Relaxed point defects in MgCd7Te8 (F-43m)

Each is one defect in a periodic cell, named by the atoms that it adds and removes. Nearby atoms may have rearranged, and its site needn't be the most stable one. Unless it was free, the lattice is the bulk crystal's, which may come from another functional.

V in place of one Cd atom (Cd27Mg4Te32V, charge -1, atomic moments summing to 3 μB), relaxed in r2SCAN+rVV10:
64
Lattice="0 13.0135 0 -13.0135 0 0 0 0 13.0135" pbc="T T T"
Cd -6.503 0.009 0.004
Cd -9.78 3.224 0.024
Cd -3.205 3.285 0.046
Mg -6.505 6.5 0.006
Cd -0.036 6.468 0.039
Cd -9.765 9.759 0
Cd -3.259 9.751 0.018
Te -11.472 1.616 1.578
Te -4.867 1.63 1.629
Te -8.128 4.901 1.605
Te -11.386 8.131 1.623
Te -4.89 8.099 1.621
Te -8.132 11.396 1.627
Te -1.61 11.41 1.6
Te -1.51 4.78 1.726
Cd -9.805 0.033 3.209
Cd -3.204 6.461 3.22
Cd -3.224 0.013 3.29
V -12.883 3.226 3.285
Cd -6.518 3.255 3.251
Cd -9.778 6.485 3.281
Cd -6.499 9.758 3.259
Cd -0.006 9.763 3.251
Te -1.573 1.713 4.789
Te -8.15 1.623 4.884
Te -11.469 4.932 4.891
Te -4.866 4.878 4.876
Te -8.13 8.141 4.883
Te -1.62 8.125 4.894
Te -11.391 11.405 4.877
Te -4.902 11.418 4.895
Mg -6.519 0.022 6.486
Cd -0.055 0.044 6.462
Cd -3.221 3.215 6.49
Cd -9.805 3.297 6.474
Cd -6.503 6.502 6.498
Mg -0.004 6.539 6.524
Cd -9.761 9.772 6.51
Cd -3.267 9.767 6.499
Te -11.392 1.63 8.115
Te -4.9 1.612 8.101
Te -8.132 4.879 8.126
Te -1.609 4.905 8.108
Te -11.398 8.137 8.128
Te -4.88 8.132 8.136
Te -8.104 11.417 8.104
Te -1.628 11.403 8.118
Cd -9.762 13.012 9.748
Cd -3.267 0.008 9.753
Cd -6.499 3.246 9.762
Cd -0.007 3.256 9.758
Cd -9.765 6.506 9.763
Cd -3.259 6.486 9.767
Cd -6.52 9.761 9.76
Cd -0.019 9.757 9.764
Te -8.13 1.623 11.38
Te -1.62 1.612 11.395
Te -11.386 4.883 11.391
Te -4.89 4.885 11.421
Te -8.112 8.114 11.407
Te -1.632 8.12 11.398
Te -11.399 11.393 11.383
Te -4.88 11.385 11.388
Mg -0.004 12.997 12.982

V in place of one Cd atom (Cd27Mg4Te32V, charge -2, atomic moments summing to 2.5 μB), relaxed in r2SCAN+rVV10:
64
Lattice="0 13.0135 0 -13.0135 0 0 0 0 13.0135" pbc="T T T"
Cd -3.258 9.757 0.012
Te -11.403 1.61 1.601
Te -4.886 1.616 1.627
Te -8.116 4.897 1.585
Te -1.638 4.875 1.628
Te -11.397 8.131 1.623
Te -4.898 8.114 1.613
Te -8.138 11.375 1.629
Te -1.603 11.412 1.607
Cd -9.749 6.511 3.248
Cd -0.005 3.245 3.256
Cd -6.499 3.272 3.254
Cd -3.299 6.462 3.285
Cd -6.549 9.715 3.283
Cd -0.019 9.752 3.262
Cd -9.766 13.009 3.256
Cd -3.263 12.994 3.264
Te -8.117 1.611 4.888
Te -1.649 1.637 4.89
Te -11.403 4.894 4.887
Te -5.007 4.964 4.929
Te -8.058 8.009 4.916
Te -1.627 8.105 4.893
Te -11.376 11.366 4.889
Te -4.909 11.384 4.895
Cd -13.009 0.004 6.504
Mg -6.501 0.007 6.494
Cd -9.743 3.269 6.527
Cd -3.311 3.311 6.463
Mg -13.005 6.513 6.493
Cd -9.703 9.703 6.462
Cd -3.263 9.749 6.528
V -6.452 6.578 6.589
Te -8.069 4.938 8.027
Te -11.383 1.628 8.129
Te -4.9 1.626 8.104
Te -1.615 4.904 8.091
Te -11.386 8.112 8.104
Te -8.108 11.395 8.091
Te -1.618 11.396 8.135
Te -4.872 8.129 8.151
Cd -6.546 3.292 9.719
Cd -0.012 3.261 9.74
Cd -9.718 6.464 9.717
Cd -9.75 13 9.741
Cd -3.261 0.012 9.751
Cd -3.241 6.504 9.768
Cd -13.001 9.753 9.751
Cd -6.504 9.765 9.76
Te -8.132 1.633 11.361
Te -1.604 1.613 11.398
Te -11.378 4.88 11.36
Te -4.902 4.895 11.395
Te -8.117 8.111 11.393
Te -1.614 8.137 11.394
Te -11.4 11.41 11.397
Te -4.879 11.397 11.39
Mg -13.011 0.003 13.006
Cd -6.53 0.002 13.009
Cd -3.265 3.245 13.009
Cd -9.759 3.254 13
Cd -13.009 6.484 13.009
Mg -6.5 6.514 13.005
Cd -9.766 9.751 13.007

V in place of one Cd atom (Cd27Mg4Te32V, atomic moments summing to 2.5 μB), relaxed in r2SCAN+rVV10:
64
Lattice="0 13.0135 0 -13.0135 0 0 0 0 13.0135" pbc="T T T"
Cd -9.762 3.252 0.017
Cd -0.006 6.515 0.001
Cd -6.499 13.007 0.001
Te -11.406 1.607 1.609
Te -4.887 1.647 1.637
Te -8.104 4.909 1.594
Te -1.624 4.879 1.622
Te -11.366 8.125 1.638
Te -4.89 8.123 1.594
Te -8.135 11.388 1.623
Te -1.6 11.413 1.593
Cd -3.252 6.517 3.247
Cd -6.497 9.761 3.248
Cd -0.005 9.763 3.244
Cd -3.25 13.008 3.244
Cd -9.762 0.005 3.256
Cd -13.007 3.251 3.255
Cd -6.506 3.291 3.279
Cd -9.72 6.507 3.279
Te -8.11 1.616 4.891
Te -1.641 1.645 4.88
Te -11.396 4.904 4.89
Te -4.931 4.99 4.924
Te -8.022 8.081 4.925
Te -1.6 8.123 4.887
Te -11.367 11.371 4.882
Te -4.89 11.414 4.887
Mg -6.497 0.007 6.494
Cd -9.78 3.233 6.493
Cd -3.285 3.291 6.498
Mg -13.005 6.516 6.493
Cd -9.721 9.727 6.498
Cd -3.255 9.758 6.497
Cd -0.005 13.008 6.496
V -6.579 6.433 6.566
Te -4.936 8.078 8.015
Te -11.393 1.62 8.136
Te -4.894 1.617 8.106
Te -1.599 4.909 8.096
Te -11.396 8.12 8.106
Te -8.105 11.412 8.097
Te -1.627 11.386 8.132
Te -8.155 4.859 8.155
Cd -3.286 6.507 9.713
Cd -6.507 9.726 9.713
Cd -3.261 0.004 9.758
Cd -6.494 3.23 9.78
Cd -0.022 3.253 9.757
Cd -9.784 6.519 9.78
Cd -13.009 9.753 9.758
Cd -9.76 12.99 9.757
Te -8.139 1.618 11.392
Te -1.615 1.606 11.401
Te -11.396 4.874 11.392
Te -4.893 4.904 11.394
Te -8.11 8.119 11.393
Te -1.643 8.125 11.361
Te -11.405 11.397 11.401
Te -4.89 11.37 11.36
Mg -13.007 0.005 13.003
Cd -3.257 3.251 13.005
Mg -6.498 6.515 13.002
Cd -9.761 9.754 13.006
Cd -3.25 9.764 13.01

V in place of one Cd atom (Cd27Mg4Te32V, charge +2, atomic moments summing to 1.1 μB), loosely relaxed in r2SCAN+rVV10:
64
Lattice="0 13.0135 0 -13.0135 0 0 0 0 13.0135" pbc="T T T"
Cd -9.773 3.241 0.012
Cd -0.009 6.505 0
Cd -3.25 9.763 0.018
Cd -6.508 13.002 0.003
Te -11.407 1.607 1.611
Te -4.887 1.644 1.643
Te -8.101 4.913 1.592
Te -1.648 4.882 1.64
Te -11.373 8.125 1.643
Te -4.904 8.113 1.611
Te -8.133 11.364 1.641
Te -1.598 11.417 1.594
Cd -9.773 -0.001 3.247
Cd -6.565 3.239 3.241
Cd -0.001 3.242 3.247
Cd -9.775 6.45 3.24
Cd -0.024 9.761 3.241
Cd -3.251 12.99 3.24
Cd -3.26 6.534 3.255
Cd -6.481 9.753 3.26
Te -8.118 1.601 4.9
Te -1.651 1.645 4.881
Te -11.409 4.894 4.902
Te -1.614 8.116 4.896
Te -11.37 11.363 4.88
Te -4.896 11.402 4.894
Te -4.993 4.98 4.971
Te -8.044 8.015 4.972
Mg -6.492 0.003 6.487
Cd -9.779 3.229 6.462
Mg -13.01 6.52 6.487
V -6.491 6.522 6.484
Cd -3.269 9.745 6.475
Cd -0.019 12.994 6.502
Cd -3.247 3.237 6.564
Cd -9.776 9.767 6.563
Te -8.001 5.018 8.011
Te -11.372 1.64 8.134
Te -4.904 1.6 8.112
Te -1.595 4.914 8.093
Te -4.994 8.014 8.061
Te -11.414 8.111 8.111
Te -8.099 11.419 8.09
Te -1.653 11.361 8.131
Cd -6.471 3.237 9.762
Cd -0.027 3.246 9.763
Cd -9.773 6.541 9.759
Cd -3.246 6.45 9.766
Cd -6.566 9.768 9.765
Cd -0.005 9.752 9.77
Cd -9.765 12.983 9.761
Cd -3.262 13.009 9.769
Te -8.135 1.642 11.364
Te -1.618 1.606 11.395
Te -11.37 4.879 11.363
Te -4.905 4.895 11.4
Te -8.119 8.109 11.401
Te -1.653 8.125 11.371
Te -11.406 11.394 11.395
Te -4.89 11.361 11.37
Mg -13.005 0.007 12.997
Cd -3.253 3.238 13.009
Mg -6.497 6.517 13.002
Cd -9.776 9.757 13.009

V in place of one Cd atom (Cd55Mg8Te64V, charge +1, atomic moments summing to 1.8 μB), relaxed in r2SCAN+rVV10:
128
Lattice="-13.0135 0 13.0135 0 13.0135 13.0135 -13.0135 13.0135 0" pbc="T T T"
Cd -3.25 3.244 0.005
Mg -6.504 6.503 0.022
Cd -6.519 3.26 3.258
Cd -9.755 6.498 3.258
Cd -3.26 6.515 3.26
Cd -6.501 9.754 3.259
Cd -9.77 13.013 3.251
Cd -13.017 16.257 3.252
Te -4.881 4.876 4.881
Te -8.135 8.131 4.882
Te -11.389 11.378 4.889
Te -14.647 14.636 4.89
Mg -6.505 0.021 6.505
Cd -9.755 3.259 6.5
Cd -3.259 3.26 6.518
Mg -12.988 6.504 6.505
Cd -6.506 6.508 6.506
Mg -0.021 6.503 6.504
Cd -9.755 9.757 6.518
Cd -3.26 9.755 6.499
Cd -13.013 13.016 6.512
Mg -6.504 12.988 6.506
Te -8.132 4.881 8.132
Te -11.402 8.117 8.116
Te -4.881 8.131 8.135
Te -14.656 11.37 8.14
Te -8.118 11.402 8.117
Te -17.911 14.625 8.117
Te -11.368 14.657 8.142
Te -14.626 17.909 8.117
Cd -6.502 3.259 9.755
Cd -9.757 6.516 9.755
Cd -3.259 6.498 9.754
Cd -13.001 9.758 9.761
Cd -6.519 9.756 9.755
Cd -0.004 9.764 9.769
Cd -16.271 13.03 9.761
Cd -9.759 12.998 9.759
Cd -3.251 13.013 9.769
Cd -13.033 16.269 9.759
Te -11.384 4.882 11.384
Te -14.659 8.135 11.372
Te -8.117 8.116 11.402
Te -17.89 11.366 11.371
Te -11.405 11.405 11.405
Te -4.889 11.379 11.388
Te -21.142 14.639 11.385
Te -14.619 14.618 11.409
Te -8.14 14.658 11.368
Te -17.908 17.906 11.398
Te -11.369 17.884 11.368
Te -14.647 21.136 11.389
Cd -9.769 3.246 13.016
Cd -13.014 6.508 13.014
Mg -6.505 6.504 12.988
Cd -16.27 9.759 13.031
Cd -9.761 9.758 13
Cd -19.519 13.013 13.014
Mg -13.012 13.011 13.012
Cd -6.511 13.016 13.012
Cd -16.271 16.267 12.999
Cd -9.759 16.269 13.031
Cd -13.013 19.517 13.011
Cd -16.263 22.779 13.019
Cd -9.77 22.777 13.017
Mg -13.014 26.022 13.014
Te -14.643 4.882 14.645
Te -17.911 8.116 14.625
Te -21.142 11.382 14.643
Te -14.622 11.407 14.618
Te -24.421 14.619 14.622
Te -11.409 14.62 14.619
Te -4.889 14.636 14.648
Te -21.124 17.919 14.614
Te -8.118 17.909 14.625
Te -17.923 21.12 14.614
Te -11.39 21.136 14.647
Te -14.625 24.416 14.624
Te -11.371 8.136 14.66
Te -8.14 11.37 14.656
Te -17.891 14.654 14.659
Te -14.656 17.887 14.655
Cd -13.034 9.759 16.267
Cd -16.27 12.997 16.267
Cd -9.761 13.031 16.269
Cd -19.563 16.265 16.264
Cd -13.001 16.268 16.269
Cd -22.775 19.484 16.267
Cd -16.264 19.558 16.262
Cd -19.491 22.776 16.266
Cd -13.021 22.779 16.263
Cd -16.263 26.022 16.263
Te -14.625 8.115 17.911
Te -17.908 11.398 17.907
Te -11.372 11.366 17.887
Te -21.121 14.611 17.922
Te -8.116 14.624 17.911
Te -14.66 14.655 17.889
Te -24.424 17.914 17.917
Te -11.399 17.907 17.907
Te -14.615 21.119 17.924
Te -17.919 24.421 17.918
Te -17.971 17.977 17.971
Te -21.052 21.057 17.989
Cd -13.015 13.013 19.517
Cd -22.774 16.267 19.489
V -19.513 19.504 19.52
Cd -16.267 22.776 19.49
Cd -16.264 16.265 19.56
Cd -22.778 22.777 19.559
Te -14.644 11.383 21.141
Te -17.92 14.613 21.122
Te -11.385 14.639 21.14
Te -14.615 17.919 21.123
Te -21.064 17.983 21.062
Te -24.429 21.12 21.12
Te -17.986 21.061 21.056
Te -21.123 24.426 21.121
Cd -9.769 13.012 22.78
Cd -19.488 16.269 22.774
Cd -13.017 16.259 22.781
Cd -16.266 19.484 22.775
Cd -22.777 19.557 22.775
Cd -19.564 22.777 22.777
Te -14.622 14.619 24.422
Te -17.915 17.915 24.425
Te -21.121 21.118 24.43
Te -24.417 24.414 24.417

V in place of one Cd atom (Cd27Mg4Te32V, charge +2, atomic moments summing to 1.2 μB), relaxed in HSE06:
64
Lattice="0 13.0135 0 -13.0135 0 0 0 0 13.0135" pbc="T T T"
Cd -9.77 3.243 0.007
Cd -3.256 9.757 0.012
Cd -6.51 13.001 0
Te -11.406 1.608 1.608
Te -4.89 1.643 1.644
Te -8.108 4.906 1.584
Te -1.642 4.883 1.642
Te -11.372 8.123 1.645
Te -4.901 8.115 1.607
Te -8.131 11.372 1.642
Te -1.596 11.418 1.598
Cd -9.769 0.002 3.249
Cd -13.011 3.245 3.249
Cd -6.556 3.254 3.249
Cd -0.023 9.754 3.245
Cd -3.257 12.991 3.245
Cd -9.759 6.458 3.25
Cd -3.27 6.522 3.259
Cd -6.493 9.742 3.262
Te -8.118 1.604 4.896
Te -1.645 1.647 4.886
Te -11.41 4.894 4.897
Te -1.611 8.115 4.897
Te -11.369 11.37 4.886
Te -4.899 11.403 4.895
Te -4.963 4.947 4.96
Te -8.068 8.05 4.963
Mg -6.499 0.007 6.488
Cd -9.765 3.246 6.467
Mg -13.007 6.512 6.489
V -6.509 6.503 6.497
Cd -3.276 9.737 6.483
Cd -0.019 12.994 6.501
Cd -3.259 3.251 6.555
Cd -9.765 9.754 6.553
Te -8.048 4.964 8.041
Te -11.368 1.644 8.128
Te -4.904 1.603 8.112
Te -1.593 4.914 8.1
Te -4.971 8.044 8.057
Te -11.414 8.111 8.113
Te -8.098 11.419 8.096
Te -1.645 11.37 8.126
Cd -6.48 3.25 9.753
Cd -0.026 3.249 9.757
Cd -9.762 6.532 9.75
Cd -3.261 6.463 9.756
Cd -0.008 9.747 9.765
Cd -6.552 9.753 9.757
Cd -9.762 12.984 9.756
Cd -3.267 13.008 9.764
Te -8.13 1.644 11.364
Te -1.615 1.608 11.396
Te -11.368 4.884 11.364
Te -4.9 4.891 11.407
Te -8.122 8.113 11.407
Te -1.648 8.121 11.374
Te -11.404 11.398 11.396
Te -4.893 11.368 11.373
Mg -13.004 0.009 12.996
Cd -3.257 3.241 13.01
Mg -6.502 6.51 13
Cd -0.01 6.503 13.011
Cd -9.772 9.754 13.011

V in place of one Cd atom (Cd27Mg4Te32V, charge +1, atomic moments summing to 1.9 μB), relaxed in HSE06:
64
Lattice="0 13.0135 0 -13.0135 0 0 0 0 13.0135" pbc="T T T"
Cd -9.765 3.248 0.004
Cd -3.251 9.764 0.007
Te -11.404 1.609 1.604
Te -4.884 1.641 1.64
Te -8.104 4.909 1.589
Te -1.639 4.885 1.634
Te -11.372 8.128 1.641
Te -4.899 8.115 1.603
Te -8.128 11.374 1.634
Te -1.6 11.414 1.594
Cd -9.768 0.001 3.247
Cd -6.552 3.249 3.246
Cd 0.001 3.246 3.248
Cd -9.764 6.46 3.246
Cd -0.016 9.764 3.245
Cd -3.25 12.997 3.246
Cd -3.259 6.53 3.253
Cd -6.484 9.755 3.254
Te -8.115 1.602 4.897
Te -1.643 1.64 4.879
Te -11.41 4.897 4.898
Te -1.609 8.112 4.896
Te -11.373 11.37 4.878
Te -4.901 11.404 4.896
Te -4.963 4.95 4.959
Te -8.063 8.05 4.958
Mg -6.497 0.006 6.495
Cd 0 0 6.504
Cd -3.249 3.249 6.547
Cd -9.757 3.254 6.475
Mg -13.007 6.516 6.494
V -6.498 6.516 6.496
Cd -9.764 9.764 6.546
Cd -3.258 9.754 6.479
Te -8.04 4.972 8.035
Te -11.368 1.644 8.125
Te -4.9 1.604 8.111
Te -1.593 4.91 8.098
Te -11.409 8.113 8.111
Te -4.961 8.051 8.061
Te -8.103 11.42 8.099
Te -1.64 11.373 8.123
Cd -0.011 3.247 9.76
Cd -6.479 3.255 9.753
Cd -9.759 6.532 9.752
Cd -3.25 6.459 9.759
Cd -6.554 9.761 9.759
Cd -0.001 9.76 9.763
Cd -9.765 13.002 9.761
Cd -3.253 13.012 9.763
Te -8.129 1.644 11.364
Te -1.611 1.607 11.399
Te -11.37 4.883 11.364
Te -4.902 4.897 11.405
Te -8.117 8.11 11.405
Te -1.645 8.127 11.367
Te -11.405 11.401 11.4
Te -4.887 11.368 11.366
Mg -13.006 0.006 13.002
Cd -6.507 0 13.009
Cd -3.253 3.245 13.009
Mg -6.497 6.516 13.003
Cd 0.001 6.506 13.009
Cd -9.768 9.759 13.009

V in place of one Cd atom (Cd27Mg4Te32V, atomic moments summing to 2.6 μB), relaxed in HSE06:
64
Lattice="0 13.0135 0 -13.0135 0 0 0 0 13.0135" pbc="T T T"
Cd -9.76 3.253 0.019
Cd -0.01 6.514 0.004
Cd -6.5 13.003 0.004
Te -11.407 1.606 1.612
Te -4.887 1.643 1.633
Te -8.101 4.912 1.598
Te -1.633 4.885 1.631
Te -11.37 8.127 1.634
Te -4.892 8.121 1.592
Te -8.128 11.38 1.631
Te -1.601 11.413 1.595
Cd -3.255 6.524 3.25
Cd -0.004 9.762 3.245
Cd -3.251 13.01 3.245
Cd -9.759 0.003 3.257
Cd -13.01 3.254 3.257
Cd -6.502 3.288 3.276
Cd -9.724 6.51 3.276
Cd -6.489 9.759 3.25
Te -8.107 1.618 4.892
Te -1.639 1.642 4.881
Te -11.395 4.905 4.892
Te -4.914 4.972 4.911
Te -8.041 8.098 4.911
Te -1.598 8.121 4.888
Te -11.371 11.374 4.881
Te -4.892 11.415 4.888
Mg -6.498 0.008 6.494
Cd -9.782 3.231 6.496
Cd -3.28 3.287 6.497
Mg -13.005 6.514 6.494
V -6.557 6.455 6.547
Cd -9.726 9.732 6.497
Cd -3.257 9.756 6.489
Cd -0.008 13.005 6.497
Te -4.92 8.092 8.037
Te -11.396 1.617 8.136
Te -4.896 1.618 8.104
Te -1.602 4.911 8.096
Te -11.396 8.116 8.104
Te -8.102 11.41 8.095
Te -1.633 11.38 8.124
Te -8.156 4.857 8.156
Cd -3.281 6.508 9.719
Cd -6.505 9.731 9.718
Cd -3.262 0.002 9.754
Cd -6.498 3.228 9.782
Cd -0.025 3.253 9.755
Cd -9.786 6.514 9.781
Cd -13.011 9.752 9.753
Cd -9.76 12.988 9.755
Te -8.142 1.614 11.394
Te -1.617 1.605 11.402
Te -11.4 4.872 11.394
Te -4.895 4.905 11.392
Te -8.108 8.116 11.392
Te -1.64 8.125 11.363
Te -11.408 11.396 11.403
Te -4.889 11.373 11.364
Mg -13.009 0.004 13.003
Cd -3.259 3.255 13.007
Mg -6.498 6.514 13.001
Cd -9.757 9.753 13.007
Cd -3.251 9.763 13.009

V in place of one Cd atom (Cd27Mg4Te32V, charge -1, atomic moments summing to 3.1 μB), relaxed in HSE06:
64
Lattice="0 13.0135 0 -13.0135 0 0 0 0 13.0135" pbc="T T T"
Cd -9.758 3.264 0.012
Cd -3.26 9.749 0.014
Cd -6.518 13.007 0
Te -11.402 1.607 1.605
Te -4.872 1.615 1.608
Te -8.105 4.914 1.599
Te -1.622 4.879 1.618
Te -11.383 8.128 1.634
Te -4.904 8.115 1.613
Te -8.135 11.38 1.63
Te -1.596 11.408 1.597
Cd -6.498 3.253 3.248
Cd -9.762 0 3.261
Cd -13.004 3.259 3.258
Cd -9.715 6.535 3.291
Cd -3.274 6.485 3.268
Cd -6.541 9.723 3.289
Cd -0.015 9.749 3.26
Cd -3.257 12.995 3.256
Te -8.116 1.613 4.892
Te -1.623 1.625 4.877
Te -11.39 4.9 4.892
Te -4.921 4.9 4.868
Te -8.062 8.073 4.95
Te -1.621 8.113 4.899
Te -11.383 11.375 4.883
Te -4.898 11.398 4.892
Mg -6.498 0.006 6.493
Cd -9.74 3.268 6.532
Cd -3.283 3.277 6.474
Mg -13.003 6.513 6.492
V -6.459 6.459 6.521
Cd -9.724 9.728 6.484
Cd -3.28 9.737 6.531
Cd -0.001 13.007 6.511
Te -11.391 1.631 8.132
Te -4.902 1.622 8.109
Te -8.111 4.927 8.084
Te -1.617 4.915 8.093
Te -11.399 8.117 8.109
Te -4.945 8.132 8.089
Te -8.11 11.419 8.103
Te -1.627 11.388 8.132
Cd -6.549 3.279 9.729
Cd -0.019 3.266 9.748
Cd -9.743 6.482 9.741
Cd -3.298 6.539 9.712
Cd -6.497 9.756 9.748
Cd -3.263 0.007 9.754
Cd -13.011 9.747 9.754
Cd -9.759 13.002 9.752
Te -8.138 1.631 11.384
Te -1.605 1.609 11.398
Te -11.389 4.883 11.381
Te -4.899 4.901 11.382
Te -8.116 8.118 11.396
Te -1.638 8.127 11.375
Te -11.405 11.399 11.4
Te -4.876 11.391 11.391
Mg -13.006 0.003 13.003
Cd -3.259 3.259 12.997
Mg -6.497 6.515 12.997
Cd -0.004 6.505 13.011
Cd -9.76 9.748 13.009

V in place of one Cd atom (Cd27Mg4Te32V, charge +3), loosely relaxed in HSE06:
64
Lattice="0 13.0135 0 -13.0135 0 0 0 0 13.0135" pbc="T T T"
Cd -9.769 3.244 0.016
Cd -0.008 6.505 0.002
Cd -3.242 9.774 0.012
Cd -6.509 13.005 0.003
Te -11.402 1.612 1.609
Te -4.878 1.645 1.643
Te -8.091 4.921 1.59
Te -1.648 4.878 1.646
Te -11.369 8.135 1.643
Te -4.906 8.112 1.601
Te -8.136 11.363 1.644
Te -1.595 11.419 1.588
Cd -9.772 0.007 3.242
Cd -13.006 3.241 3.246
Cd -6.59 3.214 3.206
Cd -9.802 6.42 3.204
Cd -3.225 6.578 3.217
Cd -6.44 9.789 3.224
Cd -0.022 9.774 3.235
Cd -3.241 12.991 3.235
Te -8.101 1.606 4.905
Te -1.647 1.644 4.872
Te -11.403 4.909 4.908
Te -1.607 8.108 4.899
Te -11.369 11.368 4.871
Te -4.903 11.406 4.902
Te -5.061 5.047 5.056
Te -7.968 7.952 5.057
Cd -9.816 3.191 6.421
Cd -3.226 9.785 6.435
Mg -6.494 0.003 6.492
Mg -13.009 6.518 6.489
V -6.497 6.516 6.496
Cd -0.008 13.005 6.506
Cd -3.208 3.21 6.588
Cd -9.803 9.805 6.585
Te -7.923 5.088 7.918
Te -5.059 7.953 7.966
Te -11.371 1.641 8.139
Te -4.91 1.609 8.099
Te -1.594 4.92 8.086
Te -11.407 8.104 8.097
Te -8.093 11.417 8.085
Te -1.651 11.362 8.131
Cd -3.249 0.005 9.767
Cd -6.423 3.196 9.816
Cd -0.022 3.243 9.766
Cd -3.207 6.42 9.796
Cd -9.82 6.586 9.808
Cd -13.007 9.765 9.768
Cd -6.594 9.803 9.795
Cd -9.767 12.99 9.766
Te -8.142 1.643 11.367
Te -1.615 1.611 11.397
Te -11.371 4.871 11.367
Te -4.908 4.911 11.402
Te -8.105 8.101 11.398
Te -1.648 8.135 11.363
Te -11.402 11.399 11.398
Te -4.88 11.366 11.361
Mg -13.001 0.012 12.997
Cd -3.248 3.24 13.004
Mg -6.496 6.52 13.004
Cd -9.772 9.762 13.002

V in place of one Cd atom (Cd27Mg4Te32V, charge -2, atomic moments summing to 2.6 μB), relaxed in HSE06:
64
Lattice="0 13.0135 0 -13.0135 0 0 0 0 13.0135" pbc="T T T"
Cd -3.258 9.757 0.012
Te -11.404 1.609 1.6
Te -4.887 1.619 1.627
Te -8.116 4.897 1.583
Te -1.634 4.874 1.626
Te -11.395 8.13 1.624
Te -4.898 8.114 1.609
Te -8.139 11.379 1.626
Te -1.602 11.413 1.606
Cd -0.005 3.246 3.255
Cd -6.5 3.272 3.257
Cd -9.748 6.511 3.25
Cd -3.293 6.466 3.28
Cd -6.545 9.72 3.279
Cd -0.016 9.752 3.262
Cd -9.766 13.01 3.255
Cd -3.263 12.997 3.263
Te -8.117 1.607 4.888
Te -1.644 1.635 4.887
Te -11.407 4.894 4.887
Te -4.982 4.946 4.909
Te -8.076 8.034 4.896
Te -1.622 8.106 4.895
Te -11.378 11.37 4.886
Te -4.907 11.389 4.896
Cd -13.009 0.004 6.504
Mg -6.501 0.007 6.495
Cd -9.741 3.271 6.523
Cd -3.306 3.307 6.464
Mg -13.006 6.512 6.494
Cd -9.708 9.707 6.463
Cd -3.265 9.747 6.531
V -6.474 6.555 6.57
Te -11.381 1.63 8.127
Te -4.9 1.622 8.105
Te -8.087 4.92 8.054
Te -1.613 4.904 8.095
Te -11.389 8.112 8.105
Te -4.874 8.127 8.145
Te -8.107 11.398 8.094
Te -1.616 11.397 8.136
Cd -6.542 3.288 9.725
Cd -0.01 3.26 9.741
Cd -9.723 6.468 9.723
Cd -9.751 13.002 9.742
Cd -3.26 0.012 9.752
Cd -3.246 6.512 9.765
Cd -13 9.754 9.751
Cd -6.497 9.759 9.757
Te -8.132 1.63 11.366
Te -1.603 1.612 11.4
Te -11.382 4.88 11.366
Te -4.9 4.896 11.399
Te -8.117 8.113 11.397
Te -1.612 8.137 11.395
Te -11.401 11.411 11.4
Te -4.879 11.399 11.392
Mg -13.01 0.004 13.007
Cd -6.527 0.003 13.012
Cd -3.264 3.246 13.01
Cd -9.759 3.254 13.001
Cd -13.009 6.487 13.012
Mg -6.5 6.514 13.005
Cd -9.765 9.752 13.008
